Relaxed structures: Os(0001) on Ga2O3(100) (β-gallia structure)

The metal film is strained to fit the substrate, and the learned potential PET-MAD placed it. DFT then relaxed the substrate's upper half and the film's two nearest planes, with the rest of the film rigid.

The strained film alone (32 Os atoms), relaxed in r2SCAN+rVV10:
32
Lattice="0 5.7942 0 -9.0968 0 0 0 0 29.8399" pbc="T T F"
Os -0.689 0.957 17.846
Os -5.238 3.854 17.845
Os -2.988 5.366 17.85
Os -5.3 0.934 17.866
Os -2.999 2.312 17.854
Os -7.536 2.468 17.851
Os -0.75 3.836 17.865
Os -7.547 5.211 17.856
Os -8.248 0.949 19.925
Os -3.734 0.94 19.927
Os -5.988 2.42 19.925
Os -1.446 2.366 19.925
Os -8.282 3.835 19.928
Os -3.699 3.845 19.922
Os -5.993 5.262 19.927
Os -1.44 5.317 19.924
Os -5.271 0.944 22.058
Os -0.723 0.944 22.058
Os -7.545 2.393 22.058
Os -2.997 2.393 22.058
Os -5.271 3.841 22.058
Os -0.723 3.841 22.058
Os -7.545 5.29 22.058
Os -2.997 5.29 22.058
Os -8.303 0.944 24.214
Os -3.755 0.944 24.214
Os -6.029 2.393 24.214
Os -1.481 2.393 24.214
Os -8.303 3.841 24.214
Os -3.755 3.841 24.214
Os -6.029 5.29 24.214
Os -1.481 5.29 24.214

The substrate's slab alone (24 Ga and 36 O atoms), relaxed in r2SCAN+rVV10:
60
Lattice="0 5.7942 0 -9.0968 0 0 0 0 29.8399" pbc="T T F"
O -9.095 3.113 5.521
O -6.063 3.113 5.521
O -3.031 3.113 5.521
O -6.066 5.622 5.5
O -3.034 5.622 5.5
O -0.001 5.622 5.5
Ga -7.582 4.371 5.765
Ga -4.549 4.371 5.765
Ga -1.517 4.371 5.765
Ga -9.096 1.465 6.404
Ga -6.063 1.465 6.404
Ga -3.031 1.465 6.404
O -7.58 1.456 7.475
O -4.548 1.456 7.475
O -1.515 1.456 7.475
O -7.58 4.403 7.658
O -4.548 4.403 7.658
O -1.515 4.403 7.658
Ga -6.064 4.366 8.669
Ga -3.031 4.366 8.669
Ga 0.001 4.366 8.669
Ga -7.581 1.556 9.451
Ga -4.548 1.556 9.451
Ga -1.516 1.556 9.451
O -6.064 2.764 9.529
O -3.032 2.764 9.529
O 0 2.764 9.529
O -6.064 0.158 9.618
O -3.032 0.158 9.618
O 0 0.158 9.618
O -7.582 1.33 11.445
O -4.55 1.33 11.445
O -1.518 1.33 11.445
O -7.582 4.547 11.51
O -4.55 4.547 11.51
O -1.518 4.547 11.51
Ga -6.066 5.748 11.637
Ga -3.034 5.748 11.637
Ga -0.002 5.748 11.637
Ga -7.582 2.938 12.363
Ga -4.55 2.938 12.363
Ga -1.517 2.938 12.363
O -6.066 2.902 13.379
O -3.034 2.902 13.379
O -0.001 2.902 13.379
O -6.067 0.044 13.585
O -3.035 0.044 13.585
O -0.003 0.044 13.585
Ga -7.584 0.032 14.648
Ga -4.551 0.032 14.648
Ga -1.519 0.032 14.648
Ga -6.067 2.922 15.269
Ga -3.035 2.922 15.269
Ga -0.003 2.922 15.269
O -7.583 1.671 15.533
O -4.551 1.671 15.533
O -1.519 1.671 15.533
O -7.583 4.178 15.514
O -4.551 4.178 15.514
O -1.519 4.178 15.514

The strained film alone (32 Os atoms), relaxed in r2SCAN+rVV10:
32
Lattice="0 5.7942 0 -9.0968 0 0 0 0 29.8399" pbc="T T F"
Os -5.12 1.432 17.887
Os -0.572 1.432 17.887
Os -7.394 2.881 17.887
Os -2.846 2.881 17.887
Os -5.12 4.329 17.887
Os -0.572 4.329 17.887
Os -7.394 5.778 17.887
Os -2.846 5.778 17.887
Os -8.118 1.431 19.959
Os -3.569 1.431 19.959
Os -5.844 2.88 19.959
Os -1.295 2.88 19.959
Os -8.118 4.329 19.959
Os -3.569 4.329 19.959
Os -5.844 5.777 19.959
Os -1.295 5.777 19.959
Os -5.132 1.432 22.086
Os -0.584 1.432 22.086
Os -7.406 2.881 22.086
Os -2.858 2.881 22.086
Os -5.132 4.33 22.086
Os -0.584 4.33 22.086
Os -7.406 5.778 22.086
Os -2.858 5.778 22.086
Os -8.164 1.432 24.241
Os -3.616 1.432 24.241
Os -5.89 2.881 24.241
Os -1.342 2.881 24.241
Os -8.164 4.329 24.241
Os -3.616 4.329 24.241
Os -5.89 5.778 24.241
Os -1.342 5.778 24.241
